Relaxed structures: Cmcm TiSi2(010) on P63/mmc MoTe2(0001)

5 cells of TiSi2(010) on 6 of MoTe2(0001), with [100] along [11-20]; the film is strained by +3.4% and +0.7% in the plane and −0.8% along its normal. The learned potential PET-MAD placed the film on the substrate, for up to three pairs of terminations. DFT then relaxed up to 6 Å on each side of the interface, with the rest of the substrate held and the rest of the film rigid, and the same atoms of each slab alone.

The interface (24 Mo, 40 Si, 48 Te and 20 Ti atoms), relaxed in r2SCAN+rVV10:
132
Lattice="3.5458 0 0 0 18.4246 0 0 0 51.84" pbc="T T F"
Te 1.768 1.024 6.549
Te 3.541 4.094 6.549
Te 1.768 7.165 6.549
Te 3.541 10.236 6.549
Te 1.768 13.307 6.549
Te 3.541 16.378 6.549
Mo 3.539 2.048 8.338
Mo 1.766 5.119 8.338
Mo 3.539 8.19 8.338
Mo 1.766 11.26 8.338
Mo 3.539 14.331 8.338
Mo 1.766 17.402 8.338
Te 1.767 1.024 10.132
Te 3.54 4.094 10.132
Te 1.767 7.165 10.132
Te 3.54 10.236 10.132
Te 1.767 13.307 10.132
Te 3.54 16.377 10.132
Te 0 2.047 13.61
Te 1.773 5.118 13.61
Te 0 8.189 13.61
Te 1.773 11.259 13.61
Te 0 14.33 13.61
Te 1.773 17.401 13.61
Mo 1.773 1.024 15.405
Mo 0 4.094 15.405
Mo 1.773 7.165 15.405
Mo 0 10.236 15.405
Mo 1.773 13.307 15.405
Mo 0 16.377 15.405
Te 0 2.047 17.201
Te 1.773 5.118 17.201
Te 0 8.189 17.201
Te 1.773 11.259 17.201
Te 0 14.33 17.201
Te 1.773 17.401 17.201
Te 1.773 1.024 20.73
Te 0 4.094 20.73
Te 1.773 7.165 20.73
Te 0 10.236 20.73
Te 1.773 13.307 20.73
Te 0 16.377 20.73
Mo 0 2.047 22.525
Mo 1.773 5.118 22.525
Mo 0 8.189 22.525
Mo 1.773 11.259 22.525
Mo 0 14.33 22.525
Mo 1.773 17.401 22.525
Te 1.773 1.024 24.32
Te 0 4.094 24.32
Te 1.773 7.165 24.32
Te 0 10.236 24.32
Te 1.773 13.307 24.32
Te 0 16.377 24.32
Te 0.005 2.024 27.603
Te 1.78 5.165 27.709
Te 1.78 17.307 27.766
Te 0.007 8.158 27.938
Te 1.781 11.24 27.968
Te 0.006 14.262 27.955
Mo 1.778 1.022 29.404
Mo 0.007 4.043 29.422
Mo 0.007 16.411 29.636
Mo 1.78 7.054 29.689
Mo 0.009 10.185 29.749
Mo 1.779 13.287 29.777
Te 0.005 2.036 31.187
Te 1.781 4.873 31.328
Te 1.781 17.534 31.375
Te 0.007 8.087 31.52
Te 1.782 11.21 31.531
Te 0.005 14.463 31.539
Ti 1.797 7.524 33.961
Ti 1.798 14.731 34.025
Ti 1.795 3.811 34.057
Ti 1.796 18.415 34.081
Ti 1.796 11.118 34.246
Si 0.023 1.898 34.429
Si 0.023 5.642 34.473
Si 0.023 16.604 34.535
Si 0.023 9.329 34.559
Si 0.024 12.923 34.57
Si 0.023 3.752 36.032
Si 0.024 0.068 36.065
Si 0.024 7.45 36.067
Si 0.024 14.79 36.111
Si 0.023 11.124 36.201
Ti 1.796 1.913 36.723
Ti 1.796 5.608 36.698
Ti 1.797 16.637 36.726
Ti 1.796 9.263 36.758
Ti 1.797 12.978 36.767
Si 1.797 0.072 38.672
Si 0.024 1.91 38.703
Si 1.797 3.748 38.664
Si 0.024 5.589 38.705
Si 1.797 7.428 38.675
Si 0.024 9.272 38.738
Si 1.797 11.12 38.706
Si 0.024 12.968 38.741
Si 1.797 14.811 38.685
Si 0.024 16.653 38.721
Ti 0.024 0.066 40.661
Ti 0.024 3.751 40.661
Ti 0.024 7.436 40.661
Ti 0.024 11.121 40.661
Ti 0.024 14.806 40.661
Si 1.798 1.909 41.265
Si 1.798 5.594 41.265
Si 1.798 9.279 41.265
Si 1.798 12.964 41.265
Si 1.798 16.649 41.265
Si 1.796 0.066 42.847
Si 1.796 3.751 42.847
Si 1.796 7.435 42.847
Si 1.796 11.12 42.847
Si 1.796 14.805 42.847
Ti 0.021 1.908 43.343
Ti 0.021 5.593 43.343
Ti 0.021 9.277 43.343
Ti 0.021 12.962 43.343
Ti 0.021 16.647 43.343
Si 0.019 0.072 45.335
Si 0.019 3.757 45.335
Si 0.019 7.442 45.335
Si 0.019 11.127 45.335
Si 0.019 14.812 45.335
Si 1.791 1.906 45.357
Si 1.791 5.591 45.357
Si 1.791 9.276 45.357
Si 1.791 12.961 45.357
Si 1.791 16.646 45.357

The strained slab of Cmcm TiSi2(010) alone (40 Si and 20 Ti atoms), relaxed in r2SCAN+rVV10:
60
Lattice="3.5458 0 0 0 18.4246 0 0 0 25.6" pbc="T T F"
Ti 1.798 0.059 7.175
Ti 1.798 3.745 7.176
Ti 1.798 7.429 7.176
Ti 1.798 11.114 7.176
Ti 1.798 14.8 7.176
Si 0.025 1.902 7.347
Si 0.025 5.587 7.345
Si 0.025 9.272 7.345
Si 0.025 12.957 7.348
Si 0.025 16.642 7.343
Si 0.025 0.059 9.073
Si 0.025 3.745 9.073
Si 0.025 7.429 9.073
Si 0.025 11.114 9.074
Si 0.025 14.8 9.073
Ti 1.798 1.902 9.734
Ti 1.798 5.587 9.734
Ti 1.798 9.272 9.734
Ti 1.798 12.957 9.734
Ti 1.798 16.642 9.734
Si 1.798 0.06 11.684
Si 0.025 1.902 11.728
Si 1.798 3.744 11.684
Si 0.025 5.587 11.728
Si 1.798 7.429 11.684
Si 0.025 9.272 11.728
Si 1.798 11.114 11.684
Si 0.025 12.957 11.728
Si 1.798 14.799 11.684
Si 0.025 16.642 11.728
Ti 0.026 0.059 13.669
Ti 0.026 3.744 13.669
Ti 0.026 7.429 13.669
Ti 0.026 11.114 13.669
Ti 0.026 14.799 13.669
Si 1.799 1.903 14.273
Si 1.799 5.588 14.273
Si 1.799 9.273 14.273
Si 1.799 12.958 14.273
Si 1.799 16.643 14.273
Si 1.797 0.059 15.855
Si 1.797 3.744 15.855
Si 1.797 7.429 15.855
Si 1.797 11.114 15.855
Si 1.797 14.799 15.855
Ti 0.022 1.901 16.35
Ti 0.022 5.586 16.35
Ti 0.022 9.271 16.35
Ti 0.022 12.956 16.35
Ti 0.022 16.641 16.35
Si 0.021 0.066 18.343
Si 0.021 3.751 18.343
Si 0.021 7.436 18.343
Si 0.021 11.121 18.343
Si 0.021 14.806 18.343
Si 1.792 1.9 18.365
Si 1.792 5.585 18.365
Si 1.792 9.27 18.365
Si 1.792 12.955 18.365
Si 1.792 16.64 18.365

The interface (24 Mo, 40 Si, 48 Te and 20 Ti atoms), relaxed in r2SCAN+rVV10:
132
Lattice="3.5458 0 0 0 18.4246 0 0 0 53.76" pbc="T T F"
Te 1.768 1.024 7.331
Te 3.541 4.094 7.331
Te 1.768 7.165 7.331
Te 3.541 10.236 7.331
Te 1.768 13.307 7.331
Te 3.541 16.378 7.331
Mo 3.539 2.048 9.12
Mo 1.766 5.119 9.12
Mo 3.539 8.19 9.12
Mo 1.766 11.26 9.12
Mo 3.539 14.331 9.12
Mo 1.766 17.402 9.12
Te 1.767 1.024 10.914
Te 3.54 4.094 10.914
Te 1.767 7.165 10.914
Te 3.54 10.236 10.914
Te 1.767 13.307 10.914
Te 3.54 16.377 10.914
Te 0 2.047 14.392
Te 1.773 5.118 14.392
Te 0 8.189 14.392
Te 1.773 11.259 14.392
Te 0 14.33 14.392
Te 1.773 17.401 14.392
Mo 1.773 1.024 16.188
Mo 0 4.094 16.188
Mo 1.773 7.165 16.188
Mo 0 10.236 16.188
Mo 1.773 13.307 16.188
Mo 0 16.377 16.188
Te 0 2.047 17.983
Te 1.773 5.118 17.983
Te 0 8.189 17.983
Te 1.773 11.259 17.983
Te 0 14.33 17.983
Te 1.773 17.401 17.983
Te 1.773 1.024 21.512
Te 0 4.094 21.512
Te 1.773 7.165 21.512
Te 0 10.236 21.512
Te 1.773 13.307 21.512
Te 0 16.377 21.512
Mo 0 2.047 23.307
Mo 1.773 5.118 23.307
Mo 0 8.189 23.307
Mo 1.773 11.259 23.307
Mo 0 14.33 23.307
Mo 1.773 17.401 23.307
Te 1.773 1.024 25.103
Te 0 4.094 25.103
Te 1.773 7.165 25.103
Te 0 10.236 25.103
Te 1.773 13.307 25.103
Te 0 16.377 25.103
Te 0.01 2.063 28.506
Te 1.784 5.158 28.507
Te 1.783 17.341 28.524
Te 1.784 11.202 28.648
Te 0.011 14.312 28.629
Te 0.012 8.187 28.687
Mo 1.784 0.967 30.27
Mo 0.011 4.151 30.296
Mo 1.785 7.067 30.429
Mo 1.784 13.247 30.401
Mo 0.011 16.43 30.388
Mo 0.012 10.262 30.491
Te 0.011 2.062 31.981
Te 0.012 14.326 32.136
Te 1.785 4.993 32.196
Te 0.012 8.126 32.213
Te 1.784 17.474 32.183
Te 1.785 11.28 32.292
Si 0.016 2.262 34.653
Si 0.016 13.383 34.837
Si 0.016 6.027 35.024
Si 0.016 9.68 35.037
Si 0.016 16.991 35.071
Ti 1.789 4.191 35.253
Ti 1.789 11.517 35.267
Ti 1.789 0.385 35.373
Ti 1.789 7.859 35.431
Ti 1.789 15.18 35.433
Si 1.789 2.297 37.248
Si 0.016 0.451 37.34
Si 0.016 4.136 37.275
Si 1.789 5.981 37.311
Si 1.789 9.673 37.322
Si 0.016 11.517 37.301
Si 1.789 13.356 37.301
Si 0.016 7.825 37.371
Si 0.016 15.206 37.377
Si 1.789 17.043 37.356
Ti 0.017 2.308 39.284
Ti 0.017 5.972 39.308
Ti 0.017 9.683 39.313
Ti 0.017 13.342 39.308
Ti 0.017 17.043 39.339
Si 1.79 0.457 39.903
Si 1.79 4.142 39.903
Si 1.79 7.827 39.903
Si 1.79 11.512 39.903
Si 1.79 15.197 39.903
Si 1.79 2.3 41.443
Si 1.79 5.984 41.443
Si 1.79 9.669 41.443
Si 1.79 13.354 41.443
Si 1.79 17.039 41.443
Ti 0.017 0.458 42.013
Ti 0.017 4.143 42.013
Ti 0.017 7.827 42.013
Ti 0.017 11.512 42.013
Ti 0.017 15.197 42.013
Si 1.792 0.461 44.035
Si 0.018 2.303 43.992
Si 1.792 4.146 44.035
Si 0.018 5.988 43.992
Si 1.792 7.831 44.035
Si 0.018 9.673 43.992
Si 1.792 11.516 44.035
Si 0.018 13.358 43.992
Si 1.792 15.201 44.035
Si 0.018 17.043 43.992
Ti 1.79 2.298 45.971
Ti 1.79 5.983 45.971
Ti 1.79 9.668 45.971
Ti 1.79 13.353 45.971
Ti 1.79 17.038 45.971
Si 0.018 0.454 46.504
Si 0.018 4.139 46.504
Si 0.018 7.824 46.504
Si 0.018 11.509 46.504
Si 0.018 15.194 46.504

The strained slab of Cmcm TiSi2(010) alone (40 Si and 20 Ti atoms), relaxed in r2SCAN+rVV10:
60
Lattice="3.5458 0 0 0 18.4246 0 0 0 25.6" pbc="T T F"
Si 0.021 2.301 7.059
Si 0.021 5.986 7.059
Si 0.021 9.671 7.059
Si 0.021 13.356 7.059
Si 0.021 17.041 7.059
Ti 1.794 0.459 7.492
Ti 1.794 4.144 7.492
Ti 1.794 7.829 7.492
Ti 1.794 11.514 7.492
Ti 1.794 15.198 7.492
Si 1.794 2.301 9.441
Si 1.794 5.986 9.441
Si 1.794 9.671 9.441
Si 1.794 13.356 9.441
Si 1.794 17.041 9.441
Si 0.021 0.459 9.462
Si 0.021 4.144 9.462
Si 0.021 7.829 9.462
Si 0.021 11.514 9.462
Si 0.021 15.199 9.462
Ti 0.021 2.301 11.435
Ti 0.021 5.986 11.435
Ti 0.021 9.671 11.435
Ti 0.021 13.356 11.435
Ti 0.021 17.041 11.435
Si 1.794 0.459 12.034
Si 1.794 4.144 12.034
Si 1.794 7.829 12.034
Si 1.794 11.513 12.034
Si 1.794 15.198 12.034
Si 1.794 2.301 13.574
Si 1.794 5.986 13.574
Si 1.794 9.671 13.574
Si 1.794 13.356 13.574
Si 1.794 17.041 13.574
Ti 0.021 0.459 14.144
Ti 0.021 4.144 14.144
Ti 0.021 7.829 14.144
Ti 0.021 11.514 14.144
Ti 0.021 15.199 14.144
Si 0.022 2.305 16.123
Si 0.022 5.99 16.123
Si 0.022 9.675 16.123
Si 0.022 13.36 16.123
Si 0.022 17.044 16.123
Si 1.796 0.463 16.166
Si 1.796 4.147 16.166
Si 1.796 7.832 16.166
Si 1.796 11.517 16.166
Si 1.796 15.202 16.166
Ti 1.794 2.3 18.102
Ti 1.794 5.984 18.102
Ti 1.794 9.669 18.102
Ti 1.794 13.354 18.102
Ti 1.794 17.039 18.102
Si 0.023 0.456 18.635
Si 0.023 4.141 18.635
Si 0.023 7.825 18.635
Si 0.023 11.51 18.635
Si 0.023 15.195 18.635

The interface (24 Mo, 40 Si, 48 Te and 20 Ti atoms), relaxed in r2SCAN+rVV10:
132
Lattice="3.5458 0 0 0 18.4246 0 0 0 53.76" pbc="T T F"
Te 1.768 1.024 7.256
Te 3.541 4.094 7.256
Te 1.768 7.165 7.256
Te 3.541 10.236 7.256
Te 1.768 13.307 7.256
Te 3.541 16.378 7.256
Mo 3.539 2.048 9.045
Mo 1.766 5.119 9.045
Mo 3.539 8.19 9.045
Mo 1.766 11.26 9.045
Mo 3.539 14.331 9.045
Mo 1.766 17.402 9.045
Te 1.767 1.024 10.839
Te 3.54 4.094 10.839
Te 1.767 7.165 10.839
Te 3.54 10.236 10.839
Te 1.767 13.307 10.839
Te 3.54 16.377 10.839
Te 0 2.047 14.317
Te 1.773 5.118 14.317
Te 0 8.189 14.317
Te 1.773 11.259 14.317
Te 0 14.33 14.317
Te 1.773 17.401 14.317
Mo 1.773 1.024 16.113
Mo 0 4.094 16.113
Mo 1.773 7.165 16.113
Mo 0 10.236 16.113
Mo 1.773 13.307 16.113
Mo 0 16.377 16.113
Te 0 2.047 17.908
Te 1.773 5.118 17.908
Te 0 8.189 17.908
Te 1.773 11.259 17.908
Te 0 14.33 17.908
Te 1.773 17.401 17.908
Te 1.773 1.024 21.437
Te 0 4.094 21.437
Te 1.773 7.165 21.437
Te 0 10.236 21.437
Te 1.773 13.307 21.437
Te 0 16.377 21.437
Mo 0 2.047 23.232
Mo 1.773 5.118 23.232
Mo 0 8.189 23.232
Mo 1.773 11.259 23.232
Mo 0 14.33 23.232
Mo 1.773 17.401 23.232
Te 1.773 1.024 25.028
Te 0 4.094 25.028
Te 1.773 7.165 25.028
Te 0 10.236 25.028
Te 1.773 13.307 25.028
Te 0 16.377 25.028
Te 0.001 2.031 28.504
Te 1.785 5.111 28.465
Te 0.012 8.195 28.458
Te 1.781 11.274 28.474
Te 0.007 14.344 28.5
Te 1.789 17.401 28.521
Mo 1.786 7.167 30.247
Mo 1.773 1.026 30.31
Mo 0.012 4.097 30.265
Mo 0.008 10.238 30.259
Mo 1.779 13.309 30.283
Mo 0.018 16.376 30.312
Te 1.787 5.135 32.047
Te 0.01 8.185 32.04
Te 3.545 2.076 32.087
Te 1.786 11.246 32.058
Te 0.002 14.31 32.087
Te 1.793 17.399 32.103
Si 2.722 0.785 35.443
Si 1.013 2.654 35.37
Si 2.74 4.481 35.432
Si 0.937 6.333 35.365
Si 2.72 8.162 35.437
Si 0.929 9.991 35.358
Si 2.743 11.839 35.427
Si 1.02 13.658 35.371
Si 2.719 15.524 35.433
Si 0.88 17.365 35.377
Ti 2.754 2.621 37.434
Ti 2.723 6.311 37.45
Ti 2.756 13.694 37.44
Ti 2.695 17.372 37.438
Ti 2.717 10.005 37.453
Si 0.951 0.785 37.932
Si 0.966 4.468 37.922
Si 0.947 8.158 37.917
Si 0.963 11.847 37.919
Si 0.954 15.531 37.931
Si 0.957 2.631 39.528
Si 0.956 6.316 39.526
Si 0.955 10.001 39.526
Si 0.957 13.684 39.527
Si 0.955 17.37 39.533
Ti 2.729 0.788 40.131
Ti 2.729 4.473 40.131
Ti 2.729 8.158 40.131
Ti 2.729 11.843 40.131
Ti 2.729 15.528 40.131
Si 0.956 0.788 42.121
Si 2.728 2.631 42.097
Si 0.956 4.473 42.121
Si 2.728 6.316 42.097
Si 0.956 8.158 42.121
Si 2.728 10.001 42.097
Si 0.956 11.843 42.121
Si 2.728 13.685 42.097
Si 0.956 15.528 42.121
Si 2.728 17.37 42.097
Ti 0.956 2.627 44.065
Ti 0.956 6.312 44.065
Ti 0.956 9.997 44.065
Ti 0.956 13.682 44.065
Ti 0.956 17.367 44.065
Si 2.727 0.787 44.681
Si 2.727 4.472 44.681
Si 2.727 8.157 44.681
Si 2.727 11.841 44.681
Si 2.728 15.527 44.681
Si 2.727 2.631 46.391
Si 2.727 6.316 46.391
Si 2.727 10.001 46.391
Si 2.727 13.686 46.391
Si 2.727 17.371 46.391
Ti 0.953 0.788 46.575
Ti 0.953 4.473 46.575
Ti 0.953 8.158 46.575
Ti 0.953 11.843 46.575
Ti 0.953 15.528 46.575

The strained slab of Cmcm TiSi2(010) alone (40 Si and 20 Ti atoms), relaxed in r2SCAN+rVV10:
60
Lattice="3.5458 0 0 0 18.4246 0 0 0 25.6" pbc="T T F"
Si 0.956 2.627 7.125
Si 0.956 6.312 7.125
Si 0.956 9.997 7.125
Si 0.956 13.681 7.125
Si 0.956 17.367 7.125
Si 2.729 0.785 7.199
Si 2.729 4.47 7.199
Si 2.729 8.155 7.199
Si 2.73 11.84 7.199
Si 2.728 15.525 7.199
Ti 2.729 2.627 9.232
Ti 2.729 6.312 9.232
Ti 2.729 9.997 9.232
Ti 2.729 13.682 9.232
Ti 2.729 17.367 9.232
Si 0.956 0.785 9.704
Si 0.956 4.47 9.703
Si 0.956 8.155 9.704
Si 0.956 11.84 9.703
Si 0.956 15.525 9.703
Si 0.956 2.627 11.318
Si 0.956 6.312 11.318
Si 0.956 9.997 11.318
Si 0.956 13.682 11.318
Si 0.956 17.367 11.318
Ti 2.729 0.785 11.926
Ti 2.729 4.47 11.926
Ti 2.729 8.155 11.926
Ti 2.729 11.84 11.926
Ti 2.729 15.525 11.926
Si 0.956 0.785 13.916
Si 2.729 2.628 13.892
Si 0.956 4.47 13.916
Si 2.729 6.313 13.892
Si 0.956 8.155 13.916
Si 2.729 9.997 13.892
Si 0.956 11.84 13.916
Si 2.729 13.682 13.892
Si 0.956 15.525 13.916
Si 2.729 17.367 13.892
Ti 0.957 2.624 15.86
Ti 0.957 6.309 15.86
Ti 0.957 9.994 15.86
Ti 0.957 13.679 15.86
Ti 0.957 17.364 15.86
Si 2.728 0.784 16.476
Si 2.728 4.469 16.476
Si 2.728 8.154 16.476
Si 2.728 11.838 16.476
Si 2.728 15.524 16.476
Si 2.727 2.628 18.186
Si 2.727 6.313 18.186
Si 2.727 9.998 18.186
Si 2.727 13.683 18.186
Si 2.727 17.368 18.186
Ti 0.953 0.785 18.37
Ti 0.953 4.47 18.37
Ti 0.953 8.155 18.37
Ti 0.953 11.84 18.37
Ti 0.953 15.525 18.37
